Relaxed structures from a DFT study of SiMe2(NMe2)2 adsorbed on hydroxylated rutile SnO2(110), with 4.7 terminal OH and 4.7 bridging OH per nm²

They can include metastable forms and reference structures, such as a clean host or a free molecule. Learned potentials proposed many of the starting structures, and made any amorphous part.

A slab (C6H42N2O108SiSn48), relaxed in r2SCAN+rVV10 with the first 90 atoms held:
207
Lattice="11.7086 0 0 4.0184 10.9974 0 0 0 36" pbc="T T F"
H 0.828 0.143 5.003
H 3.453 1.976 5.006
H 6.062 3.806 5
H 8.692 5.643 5.003
H 11.317 7.475 5.007
H 13.927 9.304 5.001
O 2.922 1.295 5.444
O 5.537 3.125 5.444
O 8.164 4.962 5.444
O 10.786 6.794 5.445
O 13.402 8.622 5.445
O 4.319 10.459 5.444
H 6.565 1.755 5.693
H 9.187 3.588 5.692
H 11.807 5.422 5.694
H 2.718 7.256 5.695
H 5.341 9.089 5.694
H 7.963 10.921 5.693
O 7.095 1.01 6.107
O 9.716 2.843 6.107
O 12.337 4.676 6.109
O 3.249 6.51 6.108
O 5.871 8.343 6.108
O 8.492 10.176 6.108
O 9.669 0.12 7.24
O 12.29 1.953 7.241
O 3.202 3.786 7.242
O 5.824 5.619 7.24
O 8.445 7.452 7.241
O 11.066 9.284 7.242
Sn 2.659 1.777 7.392
Sn 5.279 3.61 7.392
Sn 7.901 5.443 7.391
Sn 10.522 7.275 7.392
Sn 13.143 9.109 7.392
Sn 4.056 10.942 7.392
Sn 8.5 1.793 7.465
Sn 11.122 3.626 7.466
Sn 2.034 5.459 7.466
Sn 4.655 7.292 7.465
Sn 7.277 9.125 7.465
Sn 9.898 10.958 7.466
O 4.719 1.633 7.638
O 7.339 3.466 7.635
O 9.961 5.299 7.638
O 12.582 7.132 7.638
O 3.494 8.965 7.635
O 6.116 10.798 7.637
O 7.262 0.776 8.745
O 9.883 2.609 8.745
O 12.504 4.442 8.746
O 3.417 6.274 8.745
O 6.038 8.107 8.745
O 8.659 9.94 8.746
O 11.658 0.071 9.449
O 2.571 1.904 9.449
O 5.192 3.738 9.449
O 7.813 5.571 9.449
O 10.434 7.403 9.45
O 13.056 9.236 9.45
Sn 1.314 0.911 10.747
O 5.114 1.058 10.712
Sn 3.936 2.744 10.747
O 7.735 2.891 10.712
Sn 6.556 4.577 10.747
O 10.356 4.724 10.713
Sn 9.178 6.41 10.747
O 12.977 6.557 10.713
Sn 11.799 8.243 10.747
O 3.89 8.39 10.713
Sn 14.42 10.076 10.748
O 6.511 10.223 10.714
Sn 7.173 0.904 10.802
Sn 9.794 2.737 10.802
Sn 12.415 4.57 10.802
Sn 3.328 6.403 10.802
Sn 5.949 8.236 10.802
Sn 8.57 10.069 10.803
O 9.226 0.759 10.857
O 11.847 2.592 10.857
O 2.76 4.425 10.857
O 5.381 6.258 10.858
O 8.002 8.091 10.858
O 10.623 9.924 10.857
O 2.657 1.782 12.054
O 5.278 3.615 12.054
O 7.899 5.448 12.054
O 10.52 7.28 12.055
O 13.141 9.114 12.055
O 4.054 10.947 12.054
O 7.125 0.978 12.849
O 12.364 4.64 12.85
O 3.275 6.475 12.848
O 5.896 8.31 12.846
O 8.52 10.144 12.847
O 9.745 2.809 12.851
O 9.642 0.164 14.043
O 12.262 1.996 14.044
O 3.178 3.831 14.044
O 5.798 5.665 14.039
O 8.416 7.496 14.039
O 11.039 9.33 14.043
Sn 11.694 0.02 14.098
Sn 2.607 1.854 14.096
Sn 5.23 3.687 14.1
Sn 7.85 5.518 14.102
Sn 10.469 7.352 14.1
Sn 7.242 9.177 14.149
Sn 13.091 9.184 14.099
Sn 5.847 0.015 14.155
O 4.667 1.7 14.19
Sn 8.468 1.847 14.16
O 7.289 3.532 14.192
Sn 11.086 3.679 14.163
O 9.908 5.365 14.19
Sn 13.706 5.51 14.157
O 12.529 7.198 14.191
Sn 4.62 7.344 14.151
O 3.442 9.031 14.192
O 6.063 10.863 14.193
O 3.37 6.348 15.449
O 8.607 10.012 15.446
O 7.214 0.849 15.457
O 9.833 2.678 15.464
O 12.46 4.506 15.456
O 5.986 8.183 15.451
O 11.601 0.151 16.156
O 2.517 1.982 16.15
O 5.146 3.82 16.157
O 7.758 5.647 16.158
O 10.371 7.487 16.154
O 13.002 9.32 16.155
O 5.053 1.119 17.241
O 10.316 4.795 17.229
O 12.925 6.624 17.23
O 7.681 2.95 17.273
O 3.839 8.455 17.27
O 6.461 10.285 17.27
Sn 1.283 0.963 17.423
Sn 3.904 2.799 17.425
Sn 6.526 4.629 17.448
Sn 9.146 6.456 17.441
Sn 11.763 8.292 17.428
Sn 14.382 10.127 17.434
Sn 7.118 0.981 17.516
Sn 9.742 2.817 17.529
Sn 12.361 4.646 17.52
Sn 3.272 6.477 17.503
Sn 5.9 8.305 17.506
Sn 8.522 10.14 17.497
O 9.198 0.804 17.694
O 11.826 2.633 17.689
O 2.733 4.467 17.653
O 5.349 6.302 17.674
O 7.976 8.135 17.669
O 10.596 9.965 17.655
O 2.689 1.746 18.787
O 5.304 3.57 18.796
O 7.933 5.408 18.796
O 10.559 7.238 18.793
O 13.173 9.071 18.795
O 4.098 10.897 18.788
H 3.218 1.001 19.198
H 5.828 2.809 19.198
H 8.48 4.644 19.196
H 11.115 6.489 19.186
H 13.706 8.314 19.19
H 4.633 10.143 19.188
O 9.484 3.427 19.412
O 12.181 5.229 19.446
O 6.745 1.396 19.463
O 2.972 6.937 19.454
O 5.633 8.79 19.461
O 8.274 10.63 19.454
H 6.108 0.738 19.786
H 2.35 6.281 19.811
H 5.102 8.106 19.893
H 7.754 9.947 19.899
H 11.782 4.601 20.087
H 9.462 2.811 20.19
H 0.781 1.744 20.601
H 8.649 0.43 20.724
H 10.412 0.389 20.669
C 9.557 0.593 21.309
H 9.269 4.737 21.498
H 10.366 6.114 21.511
C 0.798 1.662 21.689
N 9.583 1.986 21.774
H 7.496 2.207 21.835
H 0.77 0.602 21.951
H 1.757 2.058 22.03
N 11.262 4.281 21.998
C 10.113 5.18 22.024
H 12.656 5.851 22.026
H 13.578 10.875 22.145
Si 11.086 2.594 22.438
C 8.353 2.285 22.511
H 1.595 4.293 22.536
C 12.427 4.94 22.587
H 8.376 3.294 22.922
H 9.802 5.443 23.047
H 8.199 1.584 23.343
H 12.265 5.223 23.637
C 11.083 2.406 24.302
H 10.907 1.365 24.588
H 12.041 2.705 24.733
H 10.307 3.013 24.774

A slab (C6H42N2O108SiSn48), relaxed in r2SCAN+rVV10 with the first 90 atoms held:
207
Lattice="11.7086 0 0 4.0184 10.9974 0 0 0 36" pbc="T T F"
H 0.828 0.143 5.003
H 3.453 1.976 5.006
H 6.062 3.806 5
H 8.692 5.643 5.003
H 11.317 7.475 5.007
H 13.927 9.304 5.001
O 2.922 1.295 5.444
O 5.537 3.125 5.444
O 8.164 4.962 5.444
O 10.786 6.794 5.445
O 13.402 8.622 5.445
O 4.319 10.459 5.444
H 6.565 1.755 5.693
H 9.187 3.588 5.692
H 11.807 5.422 5.694
H 2.718 7.256 5.695
H 5.341 9.089 5.694
H 7.963 10.921 5.693
O 7.095 1.01 6.107
O 9.716 2.843 6.107
O 12.337 4.676 6.109
O 3.249 6.51 6.108
O 5.871 8.343 6.108
O 8.492 10.176 6.108
O 9.669 0.12 7.24
O 12.29 1.953 7.241
O 3.202 3.786 7.242
O 5.824 5.619 7.24
O 8.445 7.452 7.241
O 11.066 9.284 7.242
Sn 2.659 1.777 7.392
Sn 5.279 3.61 7.392
Sn 7.901 5.443 7.391
Sn 10.522 7.275 7.392
Sn 13.143 9.109 7.392
Sn 4.056 10.942 7.392
Sn 8.5 1.793 7.465
Sn 11.122 3.626 7.466
Sn 2.034 5.459 7.466
Sn 4.655 7.292 7.465
Sn 7.277 9.125 7.465
Sn 9.898 10.958 7.466
O 4.719 1.633 7.638
O 7.339 3.466 7.635
O 9.961 5.299 7.638
O 12.582 7.132 7.638
O 3.494 8.965 7.635
O 6.116 10.798 7.637
O 7.262 0.776 8.745
O 9.883 2.609 8.745
O 12.504 4.442 8.746
O 3.417 6.274 8.745
O 6.038 8.107 8.745
O 8.659 9.94 8.746
O 11.658 0.071 9.449
O 2.571 1.904 9.449
O 5.192 3.738 9.449
O 7.813 5.571 9.449
O 10.434 7.403 9.45
O 13.056 9.236 9.45
Sn 1.314 0.911 10.747
O 5.114 1.058 10.712
Sn 3.936 2.744 10.747
O 7.735 2.891 10.712
Sn 6.556 4.577 10.747
O 10.356 4.724 10.713
Sn 9.178 6.41 10.747
O 12.977 6.557 10.713
Sn 11.799 8.243 10.747
O 3.89 8.39 10.713
Sn 14.42 10.076 10.748
O 6.511 10.223 10.714
Sn 7.173 0.904 10.802
Sn 9.794 2.737 10.802
Sn 12.415 4.57 10.802
Sn 3.328 6.403 10.802
Sn 5.949 8.236 10.802
Sn 8.57 10.069 10.803
O 9.226 0.759 10.857
O 11.847 2.592 10.857
O 2.76 4.425 10.857
O 5.381 6.258 10.858
O 8.002 8.091 10.858
O 10.623 9.924 10.857
O 2.657 1.782 12.054
O 5.278 3.615 12.054
O 7.899 5.448 12.054
O 10.52 7.28 12.055
O 13.141 9.114 12.055
O 4.054 10.947 12.054
O 7.122 0.978 12.847
O 9.742 2.81 12.847
O 12.367 4.644 12.847
O 3.279 6.476 12.85
O 8.518 10.139 12.849
O 5.9 8.307 12.851
O 9.641 0.165 14.041
O 12.261 1.998 14.042
O 3.176 3.833 14.043
O 5.797 5.662 14.044
O 8.417 7.496 14.047
O 11.042 9.33 14.043
Sn 11.694 0.019 14.1
Sn 2.606 1.854 14.098
Sn 5.228 3.685 14.099
Sn 11.087 3.679 14.15
Sn 7.849 5.519 14.098
Sn 10.471 7.353 14.098
Sn 13.093 9.184 14.102
Sn 5.845 0.012 14.15
O 4.666 1.699 14.192
Sn 8.466 1.846 14.154
O 7.287 3.531 14.191
O 9.908 5.365 14.193
Sn 13.71 5.514 14.157
O 12.53 7.198 14.19
Sn 4.622 7.344 14.159
O 3.443 9.03 14.194
Sn 7.239 9.177 14.164
O 6.063 10.864 14.186
O 12.452 4.513 15.447
O 8.619 10.011 15.45
O 7.21 0.849 15.452
O 9.831 2.685 15.452
O 3.367 6.352 15.461
O 5.985 8.174 15.461
O 11.596 0.148 16.155
O 2.515 1.99 16.151
O 5.139 3.816 16.157
O 7.76 5.642 16.155
O 10.384 7.482 16.154
O 13.006 9.314 16.161
O 12.917 6.618 17.247
O 6.463 10.295 17.194
O 5.066 1.125 17.27
O 7.683 2.954 17.269
O 10.306 4.786 17.27
O 3.843 8.451 17.297
Sn 1.282 0.958 17.427
Sn 3.899 2.795 17.434
Sn 6.521 4.629 17.432
Sn 9.146 6.46 17.425
Sn 11.765 8.295 17.436
Sn 14.388 10.125 17.447
Sn 7.123 0.976 17.508
Sn 9.745 2.808 17.507
Sn 12.367 4.642 17.499
Sn 3.275 6.478 17.522
Sn 5.901 8.318 17.528
Sn 8.514 10.144 17.504
O 9.198 0.801 17.669
O 11.821 2.635 17.663
O 2.732 4.467 17.657
O 5.355 6.304 17.695
O 7.982 8.128 17.653
O 10.592 9.968 17.675
O 2.689 1.74 18.789
O 5.308 3.577 18.797
O 7.937 5.401 18.791
O 10.546 7.241 18.796
O 13.169 9.069 18.8
O 4.091 10.907 18.791
H 3.227 0.983 19.184
H 5.837 2.829 19.205
H 8.471 4.648 19.194
H 11.077 6.496 19.203
H 13.692 8.304 19.199
H 4.644 10.164 19.204
O 5.734 8.945 19.426
O 6.87 1.462 19.462
O 9.476 3.288 19.46
O 12.118 5.127 19.455
O 2.905 6.908 19.463
O 8.183 10.595 19.451
H 13.989 6.248 19.804
H 7.496 9.97 19.752
H 6.364 0.773 19.914
H 8.928 2.61 19.882
H 11.603 4.441 19.902
H 5.728 8.297 20.2
H 5.947 5.663 20.552
H 7.89 7.099 20.661
H 1.917 0.317 21.103
H 4.481 6.084 21.426
C 5.569 6.087 21.485
H 3.245 8.491 21.526
H 4.332 10.701 21.529
N 6.064 7.455 21.644
C 7.527 7.491 21.615
H 7.882 8.518 21.715
C 1.256 0.058 21.943
H 5.891 5.43 22.307
H 7.976 6.888 22.418
H 1.055 0.986 22.494
C 3.476 8.388 22.589
H 7.855 10.783 22.649
N 5.87 10.064 22.814
H 3.053 7.436 22.917
Si 5.309 8.443 22.902
H 14.673 9.182 23.137
C 7.103 10.531 23.412
H 2.909 0.438 24.009
H 7.53 9.774 24.07
C 5.751 7.732 24.573
H 5.345 6.722 24.665
H 6.829 7.658 24.731
H 5.336 8.333 25.385

A slab (C6H42N2O108SiSn48), relaxed in r2SCAN+rVV10 with the first 90 atoms held:
207
Lattice="11.7086 0 0 4.0184 10.9974 0 0 0 36" pbc="T T F"
H 0.828 0.143 5.003
H 3.453 1.976 5.006
H 6.062 3.806 5
H 8.692 5.643 5.003
H 11.317 7.475 5.007
H 13.927 9.304 5.001
O 2.922 1.295 5.444
O 5.537 3.125 5.444
O 8.164 4.962 5.444
O 10.786 6.794 5.445
O 13.402 8.622 5.445
O 4.319 10.459 5.444
H 6.565 1.755 5.693
H 9.187 3.588 5.692
H 11.807 5.422 5.694
H 2.718 7.256 5.695
H 5.341 9.089 5.694
H 7.963 10.921 5.693
O 7.095 1.01 6.107
O 9.716 2.843 6.107
O 12.337 4.676 6.109
O 3.249 6.51 6.108
O 5.871 8.343 6.108
O 8.492 10.176 6.108
O 9.669 0.12 7.24
O 12.29 1.953 7.241
O 3.202 3.786 7.242
O 5.824 5.619 7.24
O 8.445 7.452 7.241
O 11.066 9.284 7.242
Sn 2.659 1.777 7.392
Sn 5.279 3.61 7.392
Sn 7.901 5.443 7.391
Sn 10.522 7.275 7.392
Sn 13.143 9.109 7.392
Sn 4.056 10.942 7.392
Sn 8.5 1.793 7.465
Sn 11.122 3.626 7.466
Sn 2.034 5.459 7.466
Sn 4.655 7.292 7.465
Sn 7.277 9.125 7.465
Sn 9.898 10.958 7.466
O 4.719 1.633 7.638
O 7.339 3.466 7.635
O 9.961 5.299 7.638
O 12.582 7.132 7.638
O 3.494 8.965 7.635
O 6.116 10.798 7.637
O 7.262 0.776 8.745
O 9.883 2.609 8.745
O 12.504 4.442 8.746
O 3.417 6.274 8.745
O 6.038 8.107 8.745
O 8.659 9.94 8.746
O 11.658 0.071 9.449
O 2.571 1.904 9.449
O 5.192 3.738 9.449
O 7.813 5.571 9.449
O 10.434 7.403 9.45
O 13.056 9.236 9.45
Sn 1.314 0.911 10.747
O 5.114 1.058 10.712
Sn 3.936 2.744 10.747
O 7.735 2.891 10.712
Sn 6.556 4.577 10.747
O 10.356 4.724 10.713
Sn 9.178 6.41 10.747
O 12.977 6.557 10.713
Sn 11.799 8.243 10.747
O 3.89 8.39 10.713
Sn 14.42 10.076 10.748
O 6.511 10.223 10.714
Sn 7.173 0.904 10.802
Sn 9.794 2.737 10.802
Sn 12.415 4.57 10.802
Sn 3.328 6.403 10.802
Sn 5.949 8.236 10.802
Sn 8.57 10.069 10.803
O 9.226 0.759 10.857
O 11.847 2.592 10.857
O 2.76 4.425 10.857
O 5.381 6.258 10.858
O 8.002 8.091 10.858
O 10.623 9.924 10.857
O 2.657 1.782 12.054
O 5.278 3.615 12.054
O 7.899 5.448 12.054
O 10.52 7.28 12.055
O 13.141 9.114 12.055
O 4.054 10.947 12.054
O 7.124 0.976 12.849
O 9.745 2.808 12.85
O 12.365 4.641 12.85
O 3.277 6.474 12.849
O 5.899 8.308 12.849
O 8.52 10.141 12.849
O 9.643 0.165 14.048
O 12.264 1.996 14.047
O 3.175 3.829 14.048
O 5.798 5.663 14.047
O 8.418 7.496 14.046
O 11.038 9.328 14.048
Sn 11.696 0.019 14.1
Sn 2.608 1.852 14.1
Sn 5.229 3.685 14.099
Sn 7.851 5.518 14.1
Sn 10.471 7.35 14.1
Sn 13.092 9.184 14.099
Sn 5.845 0.012 14.153
O 4.666 1.698 14.193
Sn 8.467 1.846 14.157
O 7.288 3.531 14.192
Sn 11.088 3.677 14.155
O 9.909 5.363 14.194
Sn 13.708 5.511 14.156
O 12.53 7.197 14.193
Sn 4.621 7.344 14.153
O 3.443 9.03 14.193
Sn 7.243 9.177 14.154
O 6.064 10.863 14.195
O 7.211 0.848 15.452
O 9.834 2.685 15.459
O 12.451 4.512 15.456
O 3.368 6.349 15.451
O 5.988 8.183 15.454
O 8.606 10.015 15.455
O 11.608 0.149 16.161
O 2.518 1.976 16.16
O 5.142 3.809 16.156
O 7.767 5.643 16.159
O 10.379 7.474 16.16
O 13.004 9.313 16.155
O 12.928 6.619 17.249
O 5.062 1.118 17.268
O 7.68 2.95 17.256
O 10.311 4.785 17.293
O 3.84 8.453 17.265
O 6.463 10.283 17.287
Sn 1.283 0.961 17.439
Sn 3.904 2.793 17.434
Sn 6.524 4.625 17.434
Sn 9.145 6.457 17.444
Sn 11.767 8.289 17.43
Sn 14.387 10.124 17.435
Sn 7.122 0.975 17.505
Sn 9.742 2.809 17.517
Sn 12.371 4.642 17.512
Sn 3.278 6.475 17.505
Sn 5.9 8.304 17.509
Sn 8.524 10.137 17.51
O 9.2 0.798 17.669
O 11.822 2.634 17.691
O 2.739 4.465 17.655
O 5.353 6.297 17.66
O 7.977 8.132 17.673
O 10.601 9.964 17.661
O 2.689 1.744 18.803
O 5.308 3.575 18.796
O 7.926 5.404 18.798
O 10.553 7.245 18.799
O 13.174 9.063 18.789
O 4.089 10.907 18.799
H 3.22 0.998 19.211
H 5.838 2.828 19.206
H 8.452 4.648 19.205
H 11.085 6.505 19.217
H 13.708 8.313 19.196
H 4.614 10.158 19.209
O 6.86 1.455 19.459
O 9.419 3.27 19.461
O 12.178 5.177 19.455
O 3.005 6.951 19.456
O 5.618 8.756 19.464
O 8.289 10.626 19.464
H 6.322 0.774 19.89
H 8.856 2.591 19.862
H 2.429 6.283 19.86
H 5.066 8.073 19.875
H 7.788 9.935 19.919
H 11.817 4.46 19.995
H 9.085 0.285 20.485
H 11.931 2.346 20.632
H 14.5 10.359 21.071
H 6.067 10.292 21.29
C 13.549 10.801 21.368
H 2.114 1.051 21.517
C 11.856 2.716 21.658
H 11.093 3.5 21.678
H 12.871 9.99 21.665
H 12.813 3.16 21.944
C 1.973 0.102 22.033
H 7.996 1.905 22.116
N 9.73 0.732 22.46
H 4.466 8.963 22.62
N 0.692 0.058 22.698
H 6.823 10.97 22.741
Si 11.293 1.37 22.828
C 8.492 1.327 22.912
H 7.783 0.552 23.232
C 4.453 9.789 23.346
H 8.664 1.993 23.758
H 15.179 9.798 23.822
H 5.208 9.563 24.112
C 11.209 2.089 24.552
H 10.588 2.986 24.608
H 12.216 2.374 24.868
H 10.825 1.368 25.278

A slab (C6H42N2O108SiSn48), relaxed in r2SCAN+rVV10 with the first 90 atoms held:
207
Lattice="11.7086 0 0 4.0184 10.9974 0 0 0 36" pbc="T T F"
H 0.828 0.143 5.003
H 3.453 1.976 5.006
H 6.062 3.806 5
H 8.692 5.643 5.003
H 11.317 7.475 5.007
H 13.927 9.304 5.001
O 2.922 1.295 5.444
O 5.537 3.125 5.444
O 8.164 4.962 5.444
O 10.786 6.794 5.445
O 13.402 8.622 5.445
O 4.319 10.459 5.444
H 6.565 1.755 5.693
H 9.187 3.588 5.692
H 11.807 5.422 5.694
H 2.718 7.256 5.695
H 5.341 9.089 5.694
H 7.963 10.921 5.693
O 7.095 1.01 6.107
O 9.716 2.843 6.107
O 12.337 4.676 6.109
O 3.249 6.51 6.108
O 5.871 8.343 6.108
O 8.492 10.176 6.108
O 9.669 0.12 7.24
O 12.29 1.953 7.241
O 3.202 3.786 7.242
O 5.824 5.619 7.24
O 8.445 7.452 7.241
O 11.066 9.284 7.242
Sn 2.659 1.777 7.392
Sn 5.279 3.61 7.392
Sn 7.901 5.443 7.391
Sn 10.522 7.275 7.392
Sn 13.143 9.109 7.392
Sn 4.056 10.942 7.392
Sn 8.5 1.793 7.465
Sn 11.122 3.626 7.466
Sn 2.034 5.459 7.466
Sn 4.655 7.292 7.465
Sn 7.277 9.125 7.465
Sn 9.898 10.958 7.466
O 4.719 1.633 7.638
O 7.339 3.466 7.635
O 9.961 5.299 7.638
O 12.582 7.132 7.638
O 3.494 8.965 7.635
O 6.116 10.798 7.637
O 7.262 0.776 8.745
O 9.883 2.609 8.745
O 12.504 4.442 8.746
O 3.417 6.274 8.745
O 6.038 8.107 8.745
O 8.659 9.94 8.746
O 11.658 0.071 9.449
O 2.571 1.904 9.449
O 5.192 3.738 9.449
O 7.813 5.571 9.449
O 10.434 7.403 9.45
O 13.056 9.236 9.45
Sn 1.314 0.911 10.747
O 5.114 1.058 10.712
Sn 3.936 2.744 10.747
O 7.735 2.891 10.712
Sn 6.556 4.577 10.747
O 10.356 4.724 10.713
Sn 9.178 6.41 10.747
O 12.977 6.557 10.713
Sn 11.799 8.243 10.747
O 3.89 8.39 10.713
Sn 14.42 10.076 10.748
O 6.511 10.223 10.714
Sn 7.173 0.904 10.802
Sn 9.794 2.737 10.802
Sn 12.415 4.57 10.802
Sn 3.328 6.403 10.802
Sn 5.949 8.236 10.802
Sn 8.57 10.069 10.803
O 9.226 0.759 10.857
O 11.847 2.592 10.857
O 2.76 4.425 10.857
O 5.381 6.258 10.858
O 8.002 8.091 10.858
O 10.623 9.924 10.857
O 2.657 1.782 12.054
O 5.278 3.615 12.054
O 7.899 5.448 12.054
O 10.52 7.28 12.055
O 13.141 9.114 12.055
O 4.054 10.947 12.054
O 9.741 2.807 12.848
O 12.364 4.644 12.847
O 3.275 6.477 12.847
O 5.899 8.31 12.847
O 7.123 0.976 12.851
O 8.521 10.143 12.85
O 9.64 0.166 14.047
O 12.264 1.999 14.042
O 3.173 3.832 14.04
O 5.794 5.664 14.042
O 8.417 7.499 14.043
O 11.038 9.329 14.044
Sn 11.693 0.022 14.098
Sn 2.607 1.854 14.101
Sn 5.226 3.686 14.1
Sn 11.086 3.679 14.15
Sn 7.847 5.521 14.098
Sn 4.619 7.346 14.15
Sn 10.469 7.352 14.099
Sn 13.09 9.185 14.099
Sn 5.845 0.014 14.159
O 4.665 1.7 14.194
Sn 8.462 1.847 14.164
O 7.285 3.534 14.186
O 9.907 5.366 14.193
Sn 13.707 5.512 14.154
O 12.528 7.198 14.192
O 3.441 9.032 14.193
Sn 7.243 9.181 14.157
O 6.063 10.865 14.19
O 9.841 2.681 15.45
O 5.984 8.18 15.447
O 7.207 0.843 15.461
O 12.451 4.516 15.452
O 3.363 6.352 15.452
O 8.608 10.019 15.46
O 11.606 0.152 16.154
O 2.519 1.984 16.16
O 5.128 3.816 16.155
O 7.756 5.657 16.151
O 10.379 7.484 16.157
O 13 9.309 16.155
O 7.684 2.965 17.195
O 6.448 10.286 17.246
O 5.064 1.121 17.296
O 10.305 4.792 17.271
O 12.923 6.622 17.269
O 3.837 8.454 17.27
Sn 1.277 0.965 17.436
Sn 3.901 2.795 17.446
Sn 6.522 4.625 17.427
Sn 9.139 6.462 17.434
Sn 11.76 8.296 17.433
Sn 14.386 10.128 17.426
Sn 7.122 0.988 17.528
Sn 9.735 2.814 17.504
Sn 12.363 4.644 17.508
Sn 3.277 6.475 17.507
Sn 5.898 8.309 17.499
Sn 8.515 10.145 17.521
O 9.203 0.799 17.654
O 11.813 2.638 17.676
O 2.729 4.469 17.669
O 5.352 6.303 17.663
O 7.972 8.134 17.658
O 10.595 9.972 17.695
O 2.682 1.74 18.799
O 5.312 3.578 18.79
O 7.928 5.407 18.79
O 10.547 7.245 18.797
O 13.177 9.069 18.792
O 4.077 10.909 18.796
H 3.205 0.974 19.198
H 5.864 2.834 19.203
H 8.466 4.65 19.185
H 11.077 6.497 19.206
H 13.711 8.317 19.195
H 4.609 10.163 19.203
O 6.953 1.615 19.426
O 9.403 3.265 19.452
O 12.11 5.13 19.462
O 3.007 6.955 19.46
O 5.65 8.795 19.455
O 8.144 10.575 19.462
H 8.717 2.64 19.753
H 7.518 9.915 19.802
H 11.604 4.441 19.914
H 2.458 6.278 19.882
H 5.136 8.109 19.903
H 6.932 0.966 20.198
H 11.185 9.331 20.545
H 13.11 10.789 20.676
H 7.083 3.962 21.106
H 9.708 9.731 21.411
H 4.418 1.107 21.524
H 5.483 3.331 21.519
C 10.795 9.745 21.478
N 7.254 0.121 21.65
C 8.718 0.171 21.631
H 9.061 1.201 21.743
C 6.416 3.701 21.941
H 11.118 9.086 22.298
H 13.185 10.562 22.431
H 6.197 4.63 22.483
C 4.648 1.008 22.588
H 8.991 3.466 22.675
N 7.014 2.722 22.826
H 4.239 0.05 22.915
Si 6.479 1.093 22.907
H 4.123 1.795 23.134
C 8.235 3.21 23.432
H 8.042 4.117 24.02
H 8.666 2.464 24.1
C 6.921 0.386 24.579
H 7.999 0.321 24.742
H 10.54 10.37 24.668
H 6.496 0.982 25.389
